Relaxed structures from a DFT study of Al on Si's site at the 30° Shockley partial in Si (Fd-3m)

They can include metastable forms and reference structures, such as a clean host or a free molecule. Learned potentials proposed many of the starting structures, and made any amorphous part.

The defect in the dipole's cell (AlSi575, charge -1), relaxed in r2SCAN:
576
Lattice="20.5541 -18.8822 0.9265 19.5229 18.8822 -0.7957 0 0 15.3992" pbc="T T T"
Si 11.992 9.027 -0.318
Si 27.567 9.823 -0.265
Si 16.499 5.888 -0.151
Si 25.382 6.671 -0.177
Si 25.362 9.02 -0.185
Si 14.231 9.812 -0.201
Si 14.256 12.18 -0.178
Si 16.551 3.532 -0.086
Si 23.228 3.529 -0.075
Si 23.172 5.882 -0.126
Si 18.725 6.668 -0.124
Si 18.706 9.025 -0.137
Si 20.93 9.807 -0.134
Si 20.939 12.164 -0.103
Si 23.159 12.949 -0.13
Si 16.499 12.955 -0.112
Si 23.196 15.305 -0.064
Si 21.019 2.74 -0.049
Si 16.562 15.315 -0.038
Si 18.804 16.105 -0.014
Si 12.38 -0.412 0.139
Si 18.915 -0.399 0.079
Si 14.552 0.388 0.066
Si 21.12 0.385 0.058
Si 25.765 -2.748 0.246
Si 12.422 -2.78 0.265
Si 28.098 -6.677 0.401
Si 10.289 -6.037 0.435
Si 10.285 -3.728 0.436
Al 30.342 -3.424 0.418
Si 30.328 -5.879 0.506
Si 8.049 -6.728 0.556
Si 5.879 -2.774 0.672
Si 5.953 -0.392 0.85
Si 32.662 -2.697 0.864
Si 3.788 0.409 0.942
Si 39.552 -0.409 1.07
Si 37.361 0.395 1.123
Si 4.064 2.764 1.163
Si 6.332 3.53 1.244
Si 32.855 -0.37 1.304
Si 6.377 5.894 1.318
Si 33.115 3.605 1.435
Si 33.134 5.943 1.48
Si 8.626 6.649 1.518
Si 28.701 6.716 1.608
Si 28.688 9.053 1.631
Si 10.883 9.83 1.59
Si 9.186 -0.625 1.717
Si 10.95 2.693 1.68
Si 30.907 2.863 1.653
Si 13.136 5.878 1.68
Si 26.504 5.897 1.735
Si 15.356 9.031 1.738
Si 24.253 9.799 1.75
Si 24.351 2.743 1.849
Si 13.174 3.515 1.761
Si 26.549 3.545 1.785
Si 19.842 5.881 1.81
Si 15.367 6.669 1.759
Si 22.06 6.664 1.799
Si 22.037 9.017 1.788
Si 17.589 9.811 1.785
Si 24.254 12.148 1.776
Si 17.607 12.171 1.815
Si 19.837 12.953 1.832
Si 24.48 0.389 1.934
Si 17.68 2.743 1.861
Si 19.897 3.526 1.865
Si 19.891 15.311 1.904
Si 22.115 16.107 1.885
Si 15.597 -0.401 2.04
Si 22.274 -0.401 1.973
Si 28.824 -0.381 1.954
Si 11.246 0.367 2.036
Si 17.802 0.39 2.001
Si 17.964 -16.117 2.098
Si 20.189 -15.32 2.08
Si 20.178 -3.535 2.11
Si 15.725 -2.755 2.126
Si 22.394 -2.754 2.114
Si 20.24 -12.963 2.151
Si 15.822 -12.159 2.205
Si 22.469 -12.178 2.167
Si 15.823 -9.81 2.229
Si 22.488 -9.818 2.196
Si 18.039 -9.027 2.192
Si 24.72 -9.037 2.242
Si 18.017 -6.674 2.178
Si 24.716 -6.674 2.22
Si 13.571 -5.907 2.242
Si 20.234 -5.89 2.167
Si 13.527 -3.554 2.191
Si 26.898 -3.515 2.231
Si 11.388 -9.067 2.348
Si 26.947 -5.883 2.291
Si 9.17 -2.885 2.327
Si 29.104 -2.694 2.334
Si 30.896 0.601 2.258
Si 29.202 -9.852 2.4
Si 11.376 -6.729 2.371
Si 31.45 -6.679 2.457
Si 6.943 -5.957 2.5
Si 6.962 -3.618 2.546
Si 33.696 -5.902 2.664
Si 33.78 -3.535 2.748
Si 7.257 0.365 2.698
Si 36.035 -2.777 2.838
Si 2.718 -0.406 2.861
Si 0.527 0.398 2.915
Si 36.298 -0.418 3.048
Si 34.14 0.399 3.143
Si 7.478 2.706 3.151
Si 34.205 2.773 3.315
Si 32.028 6.715 3.424
Si 9.748 3.433 3.536
Si 29.791 3.714 3.542
Si 9.754 5.824 3.477
Si 29.788 6.023 3.544
Si 11.996 9.019 3.538
Si 11.991 6.642 3.582
Si 27.582 9.809 3.584
Si 14.318 2.734 3.727
Si 27.646 2.78 3.718
Si 16.494 5.884 3.7
Si 23.182 5.882 3.721
Si 18.72 6.666 3.727
Si 25.393 6.675 3.669
Si 18.705 9.024 3.711
Si 25.368 9.024 3.664
Si 14.232 9.814 3.653
Si 20.93 9.808 3.716
Si 14.252 12.185 3.675
Si 20.946 12.165 3.744
Si 16.497 12.953 3.746
Si 23.168 12.952 3.717
Si 27.693 0.419 3.834
Si 21.027 2.742 3.799
Si 16.543 3.526 3.765
Si 23.235 3.528 3.772
Si 16.567 15.313 3.831
Si 23.218 15.309 3.781
Si 18.801 16.105 3.85
Si 18.956 -0.396 3.917
Si 25.525 -0.398 3.909
Si 14.439 0.384 3.947
Si 21.161 0.388 3.895
Si 21.276 -16.115 3.998
Si 16.887 -15.31 4.048
Si 23.518 -15.32 4.022
Si 19.055 -2.75 4.024
Si 12.226 -0.43 4.046
Si 16.92 -12.956 4.112
Si 23.577 -12.961 4.095
Si 19.139 -12.17 4.085
Si 19.147 -9.814 4.114
Si 21.37 -9.032 4.117
Si 21.352 -6.676 4.102
Si 16.903 -5.893 4.104
Si 23.577 -5.896 4.128
Si 16.848 -3.541 4.05
Si 23.512 -3.539 4.069
Si 12.415 -2.776 4.122
Si 25.727 -2.749 4.103
Si 25.819 -12.184 4.16
Si 12.509 -9.836 4.244
Si 25.846 -9.816 4.181
Si 14.714 -9.03 4.164
Si 14.693 -6.682 4.155
Si 28.096 -6.653 4.245
Si 28.087 -9.035 4.296
Si 10.245 -5.916 4.292
Si 30.336 -5.834 4.34
Si 10.226 -3.555 4.299
Si 30.334 -3.441 4.287
Si 8.046 -6.727 4.407
Si 5.92 -2.792 4.514
Si 6.133 -0.43 4.637
Si 32.63 -2.735 4.655
Si 3.926 0.392 4.746
Si 30.937 0.608 4.712
Si 32.99 -0.403 5.029
Si 39.498 -0.407 4.964
Si 37.307 0.396 5.029
Si 4.084 2.757 5.003
Si 6.347 3.522 5.077
Si 6.387 5.891 5.159
Si 33.132 3.614 5.258
Si 33.139 5.95 5.327
Si 30.932 2.86 5.371
Si 8.633 6.649 5.363
Si 10.877 9.845 5.429
Si 10.923 2.679 5.545
Si 13.129 5.864 5.536
Si 28.697 6.722 5.506
Si 28.688 9.058 5.505
Si 13.16 3.497 5.617
Si 26.538 3.556 5.64
Si 26.497 5.906 5.596
Si 15.362 6.66 5.61
Si 22.061 6.664 5.645
Si 15.356 9.024 5.587
Si 22.037 9.017 5.635
Si 17.59 9.804 5.635
Si 24.252 9.799 5.599
Si 24.25 12.147 5.629
Si 28.984 -0.359 5.682
Si 17.684 2.745 5.707
Si 24.343 2.747 5.708
Si 19.899 3.528 5.712
Si 19.844 5.882 5.656
Si 17.612 12.164 5.663
Si 19.843 12.951 5.679
Si 22.13 16.108 5.728
Si 15.631 -0.403 5.844
Si 17.826 0.392 5.821
Si 24.443 0.392 5.828
Si 19.904 15.309 5.751
Si 20.184 -15.318 5.938
Si 22.246 -0.401 5.853
Si 17.957 -16.116 5.958
Si 20.237 -12.96 6.004
Si 22.467 -12.172 6.02
Si 22.489 -9.812 6.046
Si 18.039 -9.026 6.044
Si 18.014 -6.674 6.033
Si 20.23 -5.891 6.02
Si 13.533 -3.558 6.039
Si 20.168 -3.536 5.966
Si 15.729 -2.757 5.967
Si 22.38 -2.754 5.972
Si 11.09 0.348 5.987
Si 15.826 -12.156 6.051
Si 15.823 -9.807 6.08
Si 24.723 -9.03 6.093
Si 24.718 -6.666 6.068
Si 13.576 -5.91 6.084
Si 26.953 -5.875 6.142
Si 26.917 -3.507 6.057
Si 29.16 -2.692 6.137
Si 29.203 -9.849 6.249
Si 11.388 -9.069 6.174
Si 11.379 -6.733 6.172
Si 31.443 -6.652 6.312
Si 9.145 -2.874 6.305
Si 6.937 -5.96 6.354
Si 6.946 -3.623 6.425
Si 33.691 -5.895 6.521
Si 33.728 -3.525 6.604
Si 35.995 -2.766 6.681
Si 2.782 -0.404 6.66
Si 0.59 0.399 6.727
Si 7.093 0.395 6.651
Si 36.154 -0.401 6.938
Si 9.142 -0.622 6.961
Si 33.944 0.418 7.046
Si 7.449 2.725 7.021
Si 34.158 2.78 7.168
Si 9.746 5.832 7.33
Si 32.029 6.716 7.273
Si 9.734 3.443 7.392
Si 29.851 3.544 7.376
Si 29.83 5.904 7.385
Si 11.986 6.65 7.428
Si 11.992 9.032 7.381
Si 27.567 9.825 7.434
Si 16.5 5.888 7.549
Si 25.379 6.678 7.522
Si 25.36 9.025 7.515
Si 14.232 9.813 7.499
Si 14.255 12.182 7.522
Si 27.852 0.419 7.623
Si 14.333 2.731 7.573
Si 27.659 2.767 7.552
Si 16.551 3.531 7.613
Si 23.224 3.532 7.624
Si 23.171 5.884 7.573
Si 18.726 6.667 7.576
Si 18.708 9.023 7.563
Si 20.931 9.806 7.566
Si 20.941 12.162 7.597
Si 23.161 12.949 7.569
Si 16.5 12.954 7.587
Si 23.201 15.305 7.636
Si 25.637 -0.394 7.725
Si 21.016 2.741 7.65
Si 16.559 15.314 7.663
Si 18.803 16.106 7.687
Si 21.291 -16.115 7.842
Si 12.38 -0.413 7.839
Si 18.911 -0.398 7.778
Si 14.553 0.385 7.766
Si 21.114 0.388 7.756
Si 16.861 -15.319 7.902
Si 23.531 -15.322 7.863
Si 23.583 -12.962 7.939
Si 19.131 -12.174 7.937
Si 16.834 -3.539 7.903
Si 23.53 -3.533 7.908
Si 19.039 -2.752 7.876
Si 25.757 -2.746 7.945
Si 16.909 -12.961 7.964
Si 25.825 -12.19 8.005
Si 19.147 -9.817 7.964
Si 25.848 -9.82 8.029
Si 14.707 -9.035 8.015
Si 21.371 -9.031 7.968
Si 14.682 -6.685 8.008
Si 21.356 -6.674 7.951
Si 16.892 -5.893 7.956
Si 23.582 -5.892 7.978
Si 12.423 -2.78 7.965
Si 12.493 -9.82 8.095
Si 28.086 -9.036 8.147
Si 28.09 -6.654 8.1
Si 10.289 -6.036 8.135
Si 10.285 -3.728 8.136
Si 30.325 -3.439 8.137
Si 30.327 -5.832 8.202
Si 8.049 -6.726 8.255
Si 5.883 -2.773 8.371
Si 32.599 -2.718 8.535
Si 5.955 -0.392 8.55
Si 3.791 0.41 8.643
Si 39.552 -0.408 8.77
Si 37.359 0.395 8.824
Si 4.066 2.766 8.863
Si 6.334 3.532 8.943
Si 32.821 -0.376 8.987
Si 6.378 5.897 9.018
Si 33.114 3.606 9.135
Si 33.133 5.944 9.18
Si 8.628 6.651 9.217
Si 30.904 2.873 9.349
Si 28.7 6.718 9.307
Si 28.688 9.055 9.33
Si 10.877 9.844 9.279
Si 9.187 -0.625 9.417
Si 10.951 2.693 9.379
Si 13.139 5.873 9.376
Si 26.502 5.903 9.432
Si 15.356 9.032 9.438
Si 24.347 2.746 9.546
Si 13.176 3.512 9.458
Si 26.543 3.553 9.478
Si 19.842 5.881 9.51
Si 15.368 6.669 9.458
Si 22.059 6.664 9.5
Si 22.038 9.017 9.488
Si 17.59 9.81 9.484
Si 24.253 9.801 9.451
Si 24.255 12.149 9.477
Si 17.607 12.169 9.515
Si 19.838 12.953 9.53
Si 28.826 -0.377 9.634
Si 24.473 0.391 9.63
Si 17.679 2.743 9.561
Si 19.897 3.526 9.566
Si 19.896 15.31 9.6
Si 22.119 16.107 9.582
Si 15.597 -0.402 9.74
Si 22.268 -0.4 9.67
Si 11.247 0.366 9.736
Si 17.801 0.39 9.702
Si 17.964 -16.117 9.798
Si 20.189 -15.32 9.78
Si 20.171 -3.536 9.806
Si 15.723 -2.756 9.828
Si 22.385 -2.753 9.808
Si 20.24 -12.962 9.851
Si 15.821 -12.159 9.905
Si 22.47 -12.177 9.867
Si 15.822 -9.81 9.929
Si 22.488 -9.817 9.896
Si 18.037 -9.027 9.892
Si 24.721 -9.037 9.943
Si 18.015 -6.675 9.878
Si 24.711 -6.674 9.92
Si 13.57 -5.907 9.942
Si 20.232 -5.891 9.867
Si 13.526 -3.554 9.892
Si 26.9 -3.522 9.913
Si 11.387 -9.065 10.048
Si 26.942 -5.886 9.999
Si 9.172 -2.885 10.028
Si 29.13 -2.706 9.987
Si 30.888 0.614 9.962
Si 29.202 -9.848 10.102
Si 11.375 -6.728 10.071
Si 31.446 -6.653 10.169
Si 6.944 -5.957 10.2
Si 6.964 -3.618 10.247
Si 33.698 -5.902 10.367
Si 7.258 0.365 10.398
Si 33.738 -3.536 10.451
Si 36.011 -2.775 10.523
Si 2.719 -0.406 10.56
Si 0.528 0.398 10.614
Si 36.287 -0.42 10.744
Si 34.119 0.378 10.841
Si 7.478 2.706 10.851
Si 34.196 2.76 11.011
Si 32.027 6.716 11.124
Si 9.748 3.433 11.235
Si 29.79 3.716 11.241
Si 9.754 5.824 11.176
Si 29.787 6.024 11.242
Si 11.997 9.017 11.226
Si 11.992 6.641 11.272
Si 27.582 9.809 11.285
Si 14.318 2.734 11.427
Si 27.644 2.781 11.401
Si 16.494 5.884 11.399
Si 23.182 5.882 11.421
Si 18.72 6.666 11.427
Si 25.393 6.675 11.37
Si 18.705 9.024 11.412
Si 25.368 9.024 11.364
Si 14.23 9.817 11.35
Si 20.93 9.808 11.416
Si 14.249 12.188 11.383
Si 20.945 12.165 11.444
Si 16.495 12.955 11.442
Si 23.168 12.952 11.417
Si 27.682 0.422 11.517
Si 21.027 2.741 11.499
Si 16.544 3.526 11.466
Si 23.235 3.528 11.472
Si 16.562 15.315 11.515
Si 23.218 15.309 11.481
Si 18.798 16.105 11.537
Si 18.956 -0.396 11.617
Si 25.517 -0.397 11.601
Si 14.439 0.385 11.647
Si 21.161 0.388 11.595
Si 21.276 -16.116 11.697
Si 16.88 -15.317 11.747
Si 23.518 -15.321 11.722
Si 19.055 -2.751 11.725
Si 12.226 -0.43 11.746
Si 16.916 -12.961 11.812
Si 23.577 -12.961 11.795
Si 19.136 -12.173 11.785
Si 19.146 -9.817 11.813
Si 21.369 -9.034 11.817
Si 21.351 -6.677 11.801
Si 16.903 -5.893 11.804
Si 23.576 -5.897 11.83
Si 16.848 -3.541 11.751
Si 23.51 -3.54 11.752
Si 12.415 -2.776 11.823
Si 25.723 -2.748 11.792
Si 25.819 -12.185 11.86
Si 12.509 -9.836 11.944
Si 25.846 -9.817 11.882
Si 14.713 -9.03 11.864
Si 14.693 -6.681 11.855
Si 28.086 -9.036 11.999
Si 28.094 -6.655 11.953
Si 10.245 -5.916 11.993
Si 10.226 -3.555 12
Si 30.322 -3.439 11.976
Si 8.046 -6.727 12.107
Si 30.332 -5.833 12.059
Si 5.92 -2.792 12.214
Si 6.133 -0.43 12.336
Si 32.618 -2.74 12.377
Si 3.925 0.391 12.445
Si 30.924 0.609 12.417
Si 32.975 -0.407 12.739
Si 39.494 -0.408 12.658
Si 37.3 0.394 12.726
Si 4.083 2.755 12.702
Si 6.346 3.52 12.776
Si 6.385 5.887 12.859
Si 33.13 3.612 12.956
Si 33.139 5.948 13.025
Si 30.93 2.861 13.071
Si 8.631 6.647 13.061
Si 10.884 9.829 13.117
Si 10.922 2.68 13.244
Si 13.127 5.867 13.233
Si 28.697 6.72 13.207
Si 28.688 9.056 13.205
Si 13.159 3.5 13.315
Si 26.543 3.547 13.337
Si 26.499 5.898 13.293
Si 15.361 6.661 13.308
Si 22.062 6.663 13.345
Si 15.354 9.025 13.286
Si 22.037 9.016 13.336
Si 17.588 9.806 13.333
Si 24.252 9.797 13.299
Si 24.25 12.146 13.33
Si 28.953 -0.348 13.356
Si 17.685 2.745 13.407
Si 24.345 2.744 13.407
Si 19.901 3.527 13.412
Si 19.844 5.882 13.357
Si 17.61 12.166 13.362
Si 19.841 12.952 13.377
Si 19.898 15.31 13.445
Si 22.125 16.107 13.425
Si 15.632 -0.402 13.545
Si 17.828 0.392 13.522
Si 24.445 0.39 13.529
Si 20.181 -15.319 13.636
Si 22.249 -0.402 13.551
Si 17.954 -16.118 13.656
Si 20.236 -12.962 13.703
Si 22.465 -12.173 13.72
Si 22.488 -9.813 13.746
Si 18.039 -9.026 13.743
Si 18.015 -6.673 13.732
Si 20.232 -5.891 13.72
Si 13.534 -3.558 13.74
Si 20.175 -3.536 13.663
Si 26.904 -3.5 13.735
Si 15.73 -2.756 13.668
Si 22.391 -2.755 13.668
Si 11.089 0.348 13.686
Si 15.826 -12.156 13.75
Si 15.824 -9.808 13.779
Si 24.721 -9.032 13.794
Si 24.722 -6.667 13.769
Si 13.576 -5.91 13.784
Si 26.955 -5.872 13.849
Si 29.113 -2.656 13.79
Si 11.388 -9.07 13.874
Si 11.379 -6.733 13.872
Si 29.203 -9.854 13.951
Si 31.443 -6.68 14.024
Si 9.144 -2.874 14.006
Si 6.937 -5.96 14.055
Si 6.944 -3.623 14.125
Si 33.684 -5.891 14.226
Si 33.749 -3.518 14.323
Si 36.008 -2.769 14.368
Si 2.779 -0.405 14.357
Si 0.585 0.396 14.423
Si 7.091 0.394 14.351
Si 36.153 -0.404 14.636
Si 9.142 -0.622 14.661
Si 33.946 0.422 14.75
Si 7.448 2.724 14.721
Si 34.159 2.782 14.865
Si 9.746 5.831 15.03
Si 32.03 6.714 14.973
Si 9.733 3.443 15.091
Si 29.851 3.54 15.081
Si 29.831 5.901 15.086
Si 11.986 6.649 15.128
Si 27.855 0.414 15.33
Si 14.332 2.735 15.273
Si 27.659 2.759 15.255
Si 25.64 -0.397 15.427
Si 21.288 -16.118 15.54
Si 16.861 -15.318 15.6
Si 23.527 -15.326 15.562
Si 23.578 -12.968 15.638
Si 19.132 -12.174 15.637
Si 16.84 -3.539 15.602
Si 23.538 -3.532 15.61
Si 19.047 -2.752 15.576
Si 16.91 -12.96 15.663
Si 25.819 -12.199 15.704
Si 19.148 -9.816 15.664
Si 25.841 -9.834 15.728
Si 14.708 -9.035 15.715
Si 21.371 -9.031 15.668
Si 14.683 -6.685 15.708
Si 21.359 -6.673 15.651
Si 16.894 -5.893 15.655
Si 23.585 -5.891 15.678
Si 12.494 -9.822 15.794
Si 28.072 -9.049 15.846
